Relaxed surfaces of Ba3SrRu2O9 (C2/c)

Miller indices refer to the conventional cell with roughly a = 6.0 Å, b = 10.4 Å, c = 15.2 Å, beta = 91.7°. A slab's termination, or an adsorbate's site, needn't be the most stable one. Unless it was free, the lattice is the bulk crystal's, which may come from another functional.

A (111) slab (18 Ba, 54 O, 12 Ru and 6 Sr atoms, net moment 0.6 μB), relaxed in r2SCAN with the first 35 atoms held:
90
Lattice="5.9693 0 0 2.6771 16.0926 0 0 0 30.8776" pbc="T T F"
Ba 2.786 11.619 12.755
Sr 2.955 1.826 13.011
O 5.877 11.109 12.971
O 2.709 8.635 13.051
Ba 5.8 8.125 13.268
O 5.506 15.779 14.027
Ba 2.644 15.863 14.089
O 4.413 13.211 14.239
O 5.857 5.123 14.349
Ba 2.822 5.379 14.259
O 7.074 13.411 14.298
O 4.744 2.494 14.483
O 1.506 2.835 14.587
Ru 5.814 11.82 14.71
O 4.506 10.61 15.307
O 7.242 10.757 15.331
Sr 2.816 8.959 15.439
Ru 5.629 14.449 15.359
Ru 5.972 3.47 15.519
O 4.359 7.161 15.547
O 7.095 7.308 15.57
Ru 5.787 6.098 16.168
O 4.126 15.083 16.29
O 6.857 15.424 16.394
O 5.744 12.795 16.529
O 4.527 4.507 16.58
O 1.219 4.707 16.638
Ba 2.81 12.539 16.618
Ba 2.988 2.056 16.788
O 6.095 2.139 16.85
Ba 5.801 9.793 17.61
O 2.923 9.283 17.826
Sr 0 0 17.866
O 5.724 6.809 17.906
Ba 2.845 6.3 18.123
O 2.967 13.257 8.071
Ba 5.662 13.742 8.249
O 5.983 1.651 9.245
O 7.347 15.201 9.405
Ba 2.852 2.107 9.478
Ba 5.871 6.7 9.639
O 2.806 6.921 9.575
O 4.141 15.298 9.569
O 1.5 4.418 9.772
O 4.308 4.486 9.751
Ru 2.767 13.751 9.821
O 7.295 12.579 10.258
O 4.209 12.623 10.434
Ru 5.932 0.299 10.452
Sr 5.762 10.766 10.558
Ru 2.891 5.277 10.668
O 7.186 8.888 10.783
O 4.116 9.11 10.8
Ru 2.761 7.962 11.281
O 4.455 1.028 11.405
O 1.207 1.164 11.607
Ba 5.741 14.466 11.742
O 2.638 14.659 11.693
Ba 5.88 3.634 11.81
O 1.515 6.364 11.793
O 4.172 6.51 11.761
O 2.979 3.918 12.011
Ba 5.7 14.1 18.89
Ba 5.845 3.56 19.012
O 2.672 14.09 19.113
O 2.947 3.231 19.243
O 7.44 11.525 19.157
O 4.141 11.625 19.2
O 1.776 0.614 19.346
O 4.464 0.883 19.448
Ru 2.846 9.996 19.58
O 7.375 8.903 20.061
O 4.34 8.985 20.11
Sr 5.82 7.14 20.257
Ru 2.748 12.643 20.347
Ru 3.002 1.579 20.423
O 1.395 5.278 20.533
O 4.267 5.348 20.652
Ru 2.851 4.163 21.12
Ba 5.819 10.927 21.157
Ba 2.764 16.068 21.266
O 1.485 2.58 21.365
O 2.79 10.972 21.358
O 7.255 13.4 21.391
O 4.115 13.518 21.416
O 4.271 2.724 21.489
O 3.063 0.193 21.749
Ba 5.917 4.227 22.605
Sr 5.725 14.3 22.775
O 2.692 4.647 22.876

A (11-1) slab (18 Ba, 54 O, 12 Ru and 6 Sr atoms, net moment 0.3 μB), relaxed in r2SCAN with the first 35 atoms held:
90
Lattice="5.9693 0 0 2.7372 15.7818 0 0 0 31.373" pbc="T T F"
O 2.611 14.721 12.853
Ba 5.719 14.824 12.851
Sr 2.876 8.665 13.211
Ba 6.002 2.505 13.572
O 3.141 2.609 13.57
O 7.155 7.444 14.331
O 4.419 7.314 14.402
Ba 5.861 10.658 14.41
Ba 2.882 5.117 14.484
O 4.18 13.02 14.523
O 7.488 12.826 14.6
O 5.918 4.97 14.712
Ru 2.734 14.491 14.721
O 1.225 0.115 14.937
O 2.983 10.389 14.894
O 7.2 15.564 15.065
Ru 5.848 6.858 15.546
Sr 3.015 1.548 15.687
Ru 2.919 12.019 15.827
O 1.566 3.313 16.308
O 4.804 2.98 16.436
O 5.784 8.488 16.479
Ru 6.032 4.387 16.652
O 2.849 13.907 16.661
O 4.587 5.857 16.85
O 1.279 6.051 16.773
Ba 5.884 13.76 16.889
Ba 2.906 8.219 16.963
O 7.581 11.433 17.042
O 4.348 11.563 16.971
O 2.889 0.487 17.804
Ba 5.996 0.59 17.801
Sr 5.891 10.213 18.162
Ba 3.048 4.053 18.523
O 6.156 4.157 18.52
O 5.641 13.042 7.965
Ba 2.842 12.795 8.28
O 4.208 5.997 9.547
O 7.221 11.299 9.612
O 1.343 5.893 9.658
Ba 2.831 8.839 9.718
O 4.367 11.234 9.711
O 2.912 3.512 9.817
Ba 5.801 3.775 9.829
Ru 5.777 12.816 9.77
O 5.885 8.807 9.916
O 7.207 14.034 10.027
O 4.305 13.973 10.174
Ru 2.839 5.381 10.547
Sr 2.774 15.741 10.691
Ru 5.857 10.41 10.833
O 4.57 1.773 11.354
O 1.714 1.464 11.53
O 2.795 6.987 11.595
Ru 3.009 2.817 11.681
O 4.21 4.509 11.824
O 5.849 12.263 11.785
O 1.588 4.294 11.895
Ba 5.829 6.926 11.852
O 7.286 9.867 11.978
Ba 2.843 12.163 11.962
O 4.563 9.778 12.076
Ba 5.924 6.689 19.302
Ba 2.912 12.082 19.316
O 4.222 9.147 19.421
O 7.454 9.062 19.487
O 7.152 14.492 19.52
O 2.911 6.687 19.63
O 4.49 14.368 19.613
Ru 3.015 0.254 19.692
O 4.389 1.523 19.895
O 5.916 11.91 19.858
O 1.513 1.36 20.024
Sr 6 3.153 20.639
Ru 2.907 8.456 20.594
Ru 5.884 13.522 20.866
O 4.446 4.904 21.19
O 1.561 4.848 21.343
Ba 5.891 9.89 21.54
Ba 2.849 15.221 21.464
Ru 2.988 6.057 21.639
O 2.893 10.092 21.641
O 5.854 15.371 21.58
O 4.388 7.624 21.73
O 1.553 7.576 21.826
O 7.377 12.975 21.954
O 4.522 12.892 22.05
Ba 5.928 6.035 23.083
Sr 2.906 11.778 23.148
O 3.116 5.781 23.437

A (111) slab (18 Ba, 54 O, 12 Ru and 6 Sr atoms, net moment 1 μB), relaxed in r2SCAN with the first 30 atoms held:
90
Lattice="5.9693 0 0 2.6771 16.0926 0 0 0 29.6052" pbc="T T F"
Ba 2.786 11.619 12.755
Sr 2.955 1.826 13.011
O 5.877 11.109 12.971
O 2.709 8.635 13.051
Ba 5.8 8.125 13.268
O 5.506 15.779 14.027
Ba 2.644 15.863 14.089
O 4.413 13.211 14.239
O 5.857 5.123 14.349
Ba 2.822 5.379 14.259
O 7.074 13.411 14.298
O 4.744 2.494 14.483
O 1.506 2.835 14.587
Ru 5.814 11.82 14.71
O 4.506 10.61 15.307
O 7.242 10.757 15.331
Sr 2.816 8.959 15.439
Ru 5.629 14.449 15.359
Ru 5.972 3.47 15.519
O 4.359 7.161 15.547
O 7.095 7.308 15.57
Ru 5.787 6.098 16.168
O 4.126 15.083 16.29
O 6.857 15.424 16.394
O 5.744 12.795 16.529
O 4.527 4.507 16.58
O 1.219 4.707 16.638
Ba 2.81 12.539 16.618
Ba 2.988 2.056 16.788
O 6.095 2.139 16.85
Sr 5.919 3.605 8.132
O 2.867 13.073 8.076
Ba 5.706 13.271 8.129
O 5.388 10.857 8.195
Ba 2.971 10.509 8.676
O 5.801 1.579 9.079
O 1.63 4.34 9.407
O 7.322 15.1 9.435
O 4.435 4.567 9.494
O 2.884 6.97 9.478
O 4.11 15.289 9.5
Ba 2.885 1.725 9.568
Ba 5.777 7.072 9.663
Ru 2.793 13.756 9.816
Ru 5.911 0.219 10.438
O 7.461 12.468 10.357
O 4.183 12.579 10.437
Ru 2.932 5.282 10.507
Sr 5.818 10.767 10.58
O 7.361 8.981 10.662
O 4.169 9.075 10.759
Ru 2.796 7.897 11.303
O 4.45 0.923 11.42
O 1.174 1.23 11.479
O 1.49 6.317 11.635
O 4.187 6.441 11.717
O 2.716 14.697 11.657
O 3.008 3.862 11.763
Ba 5.763 14.317 11.839
Ba 5.915 3.844 11.975
Ba 5.79 9.719 17.671
O 2.937 9.239 17.768
O 5.733 6.788 17.926
Sr 8.635 16.075 17.868
Ba 2.792 6.519 18.186
O 2.557 13.948 18.868
Ba 5.668 14.099 18.994
O 2.891 3.177 19.064
O 7.368 11.316 19.129
O 4.083 11.528 19.073
Ba 5.82 3.467 19.233
O 1.667 0.394 19.526
O 4.363 0.726 19.49
Ru 2.86 9.891 19.564
O 1.584 8.615 20
O 4.433 8.967 20.059
Ru 2.679 12.556 20.191
O 1.443 5.284 20.343
O 4.144 5.368 20.327
Sr 5.817 7.08 20.449
Ru 2.956 1.343 20.569
Ru 2.843 4.09 20.676
O 7.223 13.347 21.132
O 4.064 13.432 21.111
O 1.614 2.596 21.202
O 4.132 2.769 21.32
O 2.796 10.906 21.283
Ba 5.645 11.178 21.273
Ba 2.666 15.612 21.486
O 3.049 0.163 21.877

A (11-1) slab (18 Ba, 54 O, 12 Ru and 6 Sr atoms, net moment 0.4 μB), relaxed in r2SCAN with the first 30 atoms held:
90
Lattice="5.9693 0 0 2.7372 15.7818 0 0 0 29.8925" pbc="T T F"
O 1.404 5.766 12.922
O 4.141 5.896 12.851
Ba 2.846 9.11 12.929
Ba 5.837 3.569 13.003
O 7.135 11.473 13.043
O 4.473 11.278 13.12
O 2.903 3.422 13.232
Ru 5.689 12.943 13.241
O 5.938 8.842 13.413
O 6.917 14.349 13.457
O 4.186 14.017 13.585
Ru 2.833 5.31 14.066
Sr 0 0 14.206
Ru 5.874 10.472 14.346
O 4.521 1.765 14.827
O 1.79 1.433 14.955
O 2.769 6.94 14.999
Ru 3.018 2.839 15.171
O 5.804 12.359 15.18
O 4.233 4.503 15.292
O 1.572 4.309 15.369
Ba 2.87 12.212 15.409
Ba 5.86 6.672 15.483
O 7.302 10.015 15.49
O 4.566 9.886 15.562
O 2.611 14.721 16.323
Ba 5.719 14.824 16.321
Sr 2.876 8.665 16.681
Ba 6.002 2.505 17.042
O 3.141 2.609 17.04
O 1.225 4.465 8.118
O 4.322 4.354 8.176
Ba 5.826 7.313 8.213
O 4.076 9.845 8.209
O 5.871 1.98 8.322
Ba 2.799 2.236 8.337
O 2.953 7.234 8.338
O 7.369 9.657 8.392
Ru 2.709 11.211 8.709
O 7.288 12.421 8.903
O 3.983 12.53 8.852
Ru 5.802 3.843 9.085
Sr 5.692 14.163 9.075
Ru 2.881 8.745 9.343
O 1.492 0.153 9.828
O 7.334 15.721 9.95
Ru 5.941 1.253 10.164
O 5.752 5.421 10.153
O 4.543 2.743 10.408
O 1.198 2.907 10.358
Ba 2.823 5.348 10.407
O 4.396 8.279 10.411
Ba 5.732 10.69 10.388
O 2.79 10.64 10.485
O 1.704 7.991 10.633
Ba 2.685 13.531 11.267
O 5.588 13.247 11.366
Sr 5.842 7.118 11.795
Ba 2.972 0.921 12.03
O 6.052 0.965 12.054
Ba 2.916 5.09 17.852
Ba 5.86 10.56 17.853
O 7.159 7.671 18.035
O 5.897 5.173 18.112
O 4.415 7.505 18.062
O 4.17 12.977 18.07
O 7.461 12.789 18.178
Ru 2.733 14.431 18.21
O 2.99 10.37 18.445
O 1.271 0.019 18.484
O 7.219 15.544 18.568
Sr 3.023 1.515 19.118
Ru 5.843 6.872 19.16
Ru 2.911 11.978 19.434
O 1.422 3.276 19.492
O 4.697 3.101 19.631
Ru 5.98 4.441 20.061
Ba 2.874 8.201 20.106
Ba 5.796 13.779 20.094
O 2.837 13.881 20.161
O 4.519 5.838 20.325
O 1.334 5.976 20.278
O 5.772 8.451 20.302
O 4.426 11.507 20.533
O 7.571 11.299 20.647
Ba 6.162 1.116 20.982
O 2.604 1.292 21.48
Ba 2.946 3.822 21.646
Sr 5.884 10.245 21.668
O 6.088 3.801 21.81

A (021) slab (18 Ba, 54 O, 12 Ru and 6 Sr atoms), relaxed in r2SCAN with the first 35 atoms held:
90
Lattice="5.9993 0 0 2.4474 15.9223 0 0 0 31.0977" pbc="T T F"
Ba 6.003 2.581 12.782
O 3.24 2.503 12.87
Sr 2.724 8.798 13.108
O 8.206 15.092 13.346
Ba 5.444 15.014 13.433
Ba 5.72 6.783 14.222
O 2.483 6.791 14.339
Ba 2.585 12.384 14.259
O 1.538 4.164 14.371
O 4.611 9.564 14.399
O 4.186 4.558 14.506
O 5.585 12.31 14.475
O 7.313 10.041 14.554
Ru 3.045 2.848 14.706
O 1.887 1.398 14.999
O 4.59 1.869 15.169
Sr 0 0 15.549
Ru 5.769 10.531 15.52
Ru 2.678 5.392 15.578
O 3.857 14.054 15.929
O 6.56 14.525 16.099
Ru 5.401 13.074 16.391
O 1.134 5.882 16.544
O 2.862 3.613 16.623
O 4.261 11.364 16.592
O 3.836 6.358 16.699
O 6.909 11.758 16.727
Ba 5.861 3.539 16.839
O 5.963 9.132 16.759
Ba 2.727 9.139 16.876
Ba 3.003 0.908 17.665
O 0.24 0.83 17.752
Sr 5.723 7.125 17.99
O 5.207 13.419 18.228
Ba 2.444 13.342 18.315
O 6.147 4.272 7.974
Sr 5.72 10.495 8.162
Ba 2.846 4.606 8.318
O 7.499 11.26 9.27
O 4.487 6.085 9.442
O 5.579 8.641 9.401
O 4.284 11.607 9.471
O 1.273 6.278 9.607
O 2.612 13.955 9.636
Ru 5.936 4.655 9.749
Ba 2.677 8.676 9.732
Ba 5.492 13.937 9.815
O 4.539 3.427 10.089
O 1.421 3.551 10.304
Ru 2.705 12.168 10.479
Ru 5.715 7.155 10.618
Sr 2.981 1.718 10.682
O 6.894 15.781 11.073
O 1.33 0.097 11.272
Ru 2.422 14.737 11.495
O 4.219 7.718 11.634
O 2.838 10.659 11.632
O 7.205 13.021 11.613
O 5.811 5.446 11.704
O 6.918 8.099 11.729
O 3.871 13.285 11.806
Ba 2.879 5.223 12.045
Ba 5.691 10.734 12.053
O 1.52 7.883 19.249
Ba 5.575 10.637 19.176
O 4.531 2.5 19.3
O 5.558 5.2 19.279
Ba 2.716 5.364 19.309
O 2.638 10.547 19.343
O 1.17 2.868 19.351
O 4.238 8.208 19.407
Ru 6.042 1.126 19.608
O 7.299 15.616 19.758
O 1.671 0.22 20.021
Ru 2.724 8.733 20.447
Ru 5.711 3.739 20.513
Sr 5.493 14.242 20.474
O 7.013 12.369 20.792
O 3.918 12.494 20.981
Ru 2.52 11.266 21.296
O 5.887 1.963 21.424
Ba 2.676 2.301 21.448
O 4.231 4.37 21.415
O 7.173 9.638 21.431
O 1.038 4.582 21.468
Ba 5.691 7.035 21.459
O 2.853 7.228 21.483
O 3.963 9.83 21.599
Ba 5.622 11.244 22.806
O 2.298 11.603 23.074

A (11-2) slab (30 Ba, 90 O, 20 Ru and 10 Sr atoms), relaxed in r2SCAN:
150
Lattice="5.9693 0 0 -0.2174 18.0228 0 0 0 38.9856" pbc="T T F"
O 1.36 8.308 8.33
O 4.386 8.235 8.392
Ba 2.864 6.173 8.788
O -0.174 17.243 8.898
O -0.02 5.908 8.96
Ba 2.878 17.14 9.293
Ru -0.075 7.884 9.378
O 5.839 9.577 10.322
Ba 2.936 9.259 10.405
O 1.532 0.803 10.608
Sr 3.075 2.649 10.625
O 4.599 0.789 10.666
Ru -0.125 17.599 10.682
O 1.568 4.443 10.837
O 1.371 7.194 10.802
Sr 5.797 11.799 10.849
Ru 0.072 5.612 10.916
O 4.57 7.074 10.896
O 4.727 4.266 11.06
O 1.302 16.106 11.053
O 4.442 16.086 11.091
O 3.826 11.371 12.015
O -0.063 13.839 12.046
Ba 2.888 14.037 12.025
Ru -0.087 15.685 12.484
O 1.204 11.115 12.575
O 0.205 5.784 12.806
Ba 3.06 5.779 12.776
O -0.105 17.679 12.793
Ba 0.08 2.6 12.886
Ba 0.004 8.625 12.915
O 2.988 2.414 13.022
Ba 2.89 17.76 13.048
O 2.87 8.847 13.187
Ru 2.8 10.855 13.567
O 4.524 15.434 13.792
O 1.31 15.499 13.762
O 2.826 12.622 14.244
Ba -0.097 12.507 14.629
O 4.37 4.033 14.773
O 4.317 10.318 14.777
Ru 3.072 2.699 14.91
O 1.628 3.884 14.928
Sr 0.104 5.692 15.108
O 4.578 7.54 15.105
O 4.459 1.19 15.192
Ru 3.115 8.7 15.23
O 1.708 10.187 15.152
O 1.811 1.103 15.277
O 1.845 7.335 15.434
Sr 2.89 14.744 15.387
Ba -0.088 17.049 15.691
O 2.997 16.879 16.313
Ru 3.177 0.677 16.73
O 1.198 13.755 16.666
O 3.152 2.712 16.95
O 4.417 13.743 16.858
O 3.332 8.946 17.102
Ba 0.176 2.628 17.18
Ba 0.112 8.823 17.173
O 5.852 5.315 17.426
Ba 3.075 5.389 17.407
Ba 2.91 11.605 17.372
O -0.088 11.517 17.688
O 1.83 0.501 18.031
O 4.6 0.541 17.968
Ru -0.08 13.568 18.017
O -0.076 15.385 18.459
O 1.349 6.957 19.036
Ba 2.975 15.209 19.024
Ru 0.085 5.591 19.282
O 1.5 4.093 19.409
O 4.593 6.765 19.383
O 1.363 13.086 19.365
Sr 3.075 8.544 19.493
Sr -0.019 17.556 19.493
O 4.787 4.002 19.621
O 1.556 10.323 19.603
O 4.65 12.996 19.576
Ru 0.095 11.498 19.703
O 4.801 10.131 19.95
Ba 3.174 1.88 19.961
O 0.257 1.704 20.527
Ru 0.26 3.52 20.969
O 1.549 16.548 21.018
O 4.32 16.588 20.955
O 0.268 5.572 21.298
Ba 3.24 5.483 21.613
Ba 3.075 11.699 21.579
O 0.298 11.774 21.56
Ba 0.068 8.265 21.813
Ba 0.005 14.46 21.805
O 2.818 8.143 21.884
O 2.998 14.376 22.036
O 1.733 3.346 22.128
O 4.951 3.333 22.32
Ru 2.972 16.411 22.256
O 3.152 0.209 22.673
Ba 0.269 0.039 23.295
Sr 3.259 2.344 23.599
O 4.305 9.753 23.552
O 4.339 15.985 23.709
O 4.442 6.901 23.834
Ru 3.034 8.388 23.756
O 1.691 15.898 23.793
O 1.571 9.548 23.88
Sr 0.076 11.397 23.878
O 4.522 13.204 24.058
Ru 3.077 14.389 24.076
O 1.832 6.77 24.209
O 1.78 13.055 24.213
Ba 0.278 4.581 24.357
O 3.323 4.466 24.741
O 4.84 1.589 25.224
O 1.626 1.654 25.193
Ru 3.35 6.233 25.418
O 3.28 8.242 25.799
Ba 3.042 17.351 25.938
O 3.162 14.675 25.964
Ba 0.176 8.463 26.07
Ba 0.1 14.488 26.099
O -0.025 11.304 26.18
Ba 3.09 11.309 26.209
O 0.068 17.432 26.193
O 4.946 5.973 26.411
Ru 0.267 1.404 26.501
O 0.243 3.249 26.939
Ba 3.262 3.052 26.961
O 2.324 5.717 26.971
O 1.708 1.002 27.894
O 4.847 0.982 27.933
O 1.423 12.822 27.925
Sr 0.353 5.289 28.137
O 1.58 10.014 28.09
Ru 0.108 11.476 28.069
O 4.582 12.645 28.148
O 4.778 9.894 28.184
O 1.551 16.3 28.319
Ru 0.088 17.512 28.304
Sr 3.075 14.439 28.361
O 4.618 16.285 28.378
Ba 3.213 7.829 28.58
O 0.31 7.511 28.664
Ru 0.256 9.204 29.608
Ba 3.055 17.971 29.692
O 0.2 11.18 30.026
O 0.137 17.868 30.088
Ba 3.286 10.915 30.198
O 1.764 8.854 30.594
O 4.789 8.78 30.656

A (001) slab (12 Ba, 36 O, 8 Ru and 4 Sr atoms), relaxed in r2SCAN+rVV10:
60
Lattice="5.9417 0 0 -0.0511 10.3207 0 0 0 30.7863" pbc="T T F"
Sr 0.025 10.296 7.979
O 1.976 0.619 8.997
O 4.694 1.302 9.198
O 2.763 3.337 9.21
O 5.717 8.585 9.426
O 4.54 6.042 9.491
O 1.375 6.25 9.467
Ba 0.023 3.687 9.588
Ba 2.919 8.447 9.846
Ru 3.057 1.766 10.085
Ru 5.878 6.92 10.398
O 1.558 2.279 11.419
O 3.222 0.203 11.501
O 4.205 2.693 11.528
Ba 2.94 5.165 11.576
Ba 5.939 0.005 11.68
O 0.094 5.346 11.716
O 4.466 7.584 11.815
O 1.229 7.838 11.791
Ru 2.954 1.701 12.828
Ru 5.902 6.897 13.086
Ba 5.903 3.465 13.667
O 1.681 0.719 13.793
O 2.664 3.3 13.789
O 4.427 1.151 13.864
Ba 2.92 8.559 14.033
O 4.658 5.883 14.06
O 1.413 6.219 14.056
O 5.719 8.419 14.157
Sr 0.009 0.132 15.387
Sr 2.931 5.014 15.407
O 3.111 7.048 16.638
O 1.477 9.249 16.738
O 4.175 9.584 16.737
Ba -0.031 6.908 16.759
O 4.455 3.995 16.932
O 0.275 1.846 17.005
O 1.259 4.426 17.002
Ba 2.979 1.68 17.125
Ru 2.929 8.57 17.708
Ru -0.014 3.444 17.967
O 1.659 7.629 19.003
O 4.364 7.881 18.98
Ba 2.943 5.141 19.113
O 2.796 10.121 19.079
Ba 5.89 10.301 19.218
O 4.677 2.452 19.266
O 5.661 4.943 19.295
O 1.382 2.866 19.376
Ru 2.952 8.547 20.397
Ru 5.824 3.379 20.71
Ba -0.03 7.019 20.948
Ba 2.917 1.459 21.205
O 1.513 9.217 21.328
O 4.29 9.423 21.304
O 3.112 6.882 21.368
O 0.174 1.808 21.584
O 4.186 3.844 21.595
O 0.961 4.526 21.8
Sr 2.863 5.17 22.815

A (112) slab (18 Ba, 54 O, 12 Ru and 6 Sr atoms), relaxed in r2SCAN+rVV10 with the first 40 atoms held:
90
Lattice="5.9417 0 0 -0.309 18.4518 0 0 0 29.3975" pbc="T T F"
O 4.442 6.584 12.273
O 5.661 12.531 12.327
Ba 2.788 12.007 12.401
O 0.056 0.175 12.562
O 2.838 8.856 12.644
Ba 5.768 9.109 12.63
Ba 2.759 18.374 12.576
Ba -0.203 15.476 12.805
O 4.394 2.447 12.934
O 2.866 14.952 12.879
O 1.173 2.739 13.115
Ru 2.949 6.956 13.345
Ba -0.021 5.253 14.193
O 3.067 5.322 14.268
O 1.355 10.487 14.348
O 4.084 10.614 14.408
O 1.503 7.664 14.642
O 1.404 16.642 14.649
Sr 2.945 3.011 14.699
O 4.178 7.831 14.748
Ru 2.776 9.293 14.657
Sr -0.18 12.236 14.699
Ru 2.806 15.18 14.741
O 4.079 16.809 14.755
O 1.498 13.859 14.989
O 4.226 13.986 15.049
O 2.823 0.7 15.13
Ba 5.911 0.768 15.204
Ru 2.633 17.517 16.052
O 4.718 3.282 16.282
O 1.496 3.574 16.464
O 2.715 9.521 16.518
Ba 5.784 8.997 16.593
O 5.835 5.846 16.836
Ba 2.823 6.099 16.822
Ba -0.187 15.364 16.767
O 2.743 15.617 16.753
Ba 2.794 12.465 16.996
O -0.079 11.942 17.071
O 1.14 17.889 17.125
O 1.346 9.517 8.11
O 4.35 9.471 8.101
O -0.162 11.819 8.525
Ba 2.81 11.757 8.528
O -0.087 18.324 8.659
Ba 3.002 0.127 8.954
Ru -0.135 9.923 9.077
O -0.082 8.253 10.072
Ba 2.835 8.558 10.089
O 4.242 13.427 10.195
O 1.199 13.528 10.278
O 4.569 1.293 10.505
Sr -0.047 6.042 10.534
O 4.422 10.694 10.53
Ru 5.733 12.319 10.454
Sr 2.78 15.197 10.486
Ru -0.205 18.304 10.477
O 1.496 1.441 10.636
O 1.19 10.758 10.552
O 4.346 17.028 10.623
O 1.264 17.095 10.697
O 5.762 3.754 10.958
Ba 2.868 3.707 11.322
Ru 5.885 2.082 11.82
O 1.746 6.235 12.005
O 3.835 18.238 17.393
Ru 0.005 3.94 17.578
Ba 3.023 2.315 18.076
O 0.128 2.268 18.439
O 4.317 7.378 18.701
O 4.394 4.58 18.762
O 1.236 7.445 18.774
O 4.391 13.715 18.846
O 1.321 4.728 18.892
Ru 5.786 6.169 18.92
Sr 2.802 9.276 18.912
Ru -0.152 12.154 18.944
O 1.159 13.779 18.867
Sr 5.629 18.431 18.863
O 4.382 10.945 19.119
O 1.339 11.046 19.203
Ba 2.746 15.915 19.308
O 5.664 16.22 19.326
Ru -0.226 14.551 20.32
Ba 2.889 5.895 20.444
O 5.669 6.149 20.738
O -0.198 12.655 20.872
Ba 2.772 12.716 20.869
O 1.231 15.002 21.297
O 4.235 14.957 21.287

A (011) slab (18 Ba, 54 O, 12 Ru and 6 Sr atoms), relaxed in r2SCAN+rVV10 with the first 42 atoms held:
90
Lattice="5.9672 0 0 -0.5135 18.1713 0 0 0 29.8623" pbc="T T F"
O 1.609 12.389 12.138
O 4.303 12.79 12.403
O 5.226 17.967 12.599
O -0.128 6.074 12.698
Ba 2.462 17.875 12.664
Ba -0.385 15.119 12.757
Ba 2.855 5.958 12.868
O 2.598 15.003 12.927
O 3.212 3.11 13.026
Ba 0.008 3.202 12.96
O 4.134 8.287 13.222
O 0.861 8.689 13.487
Ru 2.771 13.016 13.471
O 2.955 11.335 14.281
Ba -0.249 11.307 14.391
O 1.265 13.529 14.728
O 1.865 1.49 14.781
O 0.894 16.289 14.802
Sr 0 0 14.931
Ru 3.028 2.959 14.886
O 1.521 4.317 14.911
Sr 2.727 9.086 14.931
O 3.932 13.854 14.951
Ru 2.426 15.212 14.977
O 4.56 1.883 15.06
O 4.189 4.643 15.135
O 3.588 16.681 15.081
Ba 5.703 6.864 15.472
O 2.499 6.837 15.581
Ru 2.683 5.156 16.392
O 4.592 9.483 16.375
O 1.319 9.884 16.641
O 2.242 15.061 16.837
O 2.855 3.169 16.935
Ba 5.446 14.969 16.902
Ba 2.598 12.213 16.995
Ba 5.839 3.052 17.105
Ba 2.991 0.296 17.198
O 5.582 12.097 17.165
O 0.228 0.204 17.263
O 1.151 5.381 17.459
O 3.845 5.783 17.725
O 4.267 15.423 8.162
O 1.238 15.582 8.225
Ba 2.757 17.639 8.611
O 0.125 6.179 8.79
O -0.401 17.867 8.777
Ba 2.849 6.319 9.12
Ru -0.281 15.903 9.19
O -0.138 14.215 10.134
Ba 2.649 14.532 10.251
O 4.348 1.034 10.58
O 4.533 4.716 10.56
Ru -0.055 5.991 10.593
O 4.231 16.514 10.593
Ru 5.94 0.013 10.747
Sr 2.955 2.903 10.654
O 1.447 4.816 10.748
O 4.412 7.421 10.706
Sr -0.229 12.04 10.717
O 0.987 16.761 10.708
O 1.302 7.598 10.92
O 1.178 1.425 10.979
O 5.502 9.844 11.45
Ba 2.693 9.714 11.642
Ru 5.676 8.068 12.115
Ru -0.223 10.103 17.747
Ba 2.761 8.458 18.22
O -0.049 8.328 18.412
O 4.152 10.573 18.943
O 4.276 16.746 18.883
Sr 5.682 6.131 19.145
O 4.007 13.355 19.114
Ru -0.486 18.158 19.116
O 4.467 1.41 19.155
O 1.042 10.75 19.157
Sr 2.499 15.268 19.208
O 1.222 1.657 19.27
Ru 5.509 12.18 19.269
O 0.921 13.455 19.302
O 1.106 17.137 19.282
Ba 2.804 3.639 19.611
O 5.592 3.957 19.728
Ru 5.735 2.268 20.673
Ba 2.605 11.852 20.743
O 5.855 0.304 21.085
O 5.329 11.992 21.072
Ba 2.697 0.532 21.251
O 4.216 2.589 21.637
O 1.186 2.749 21.7
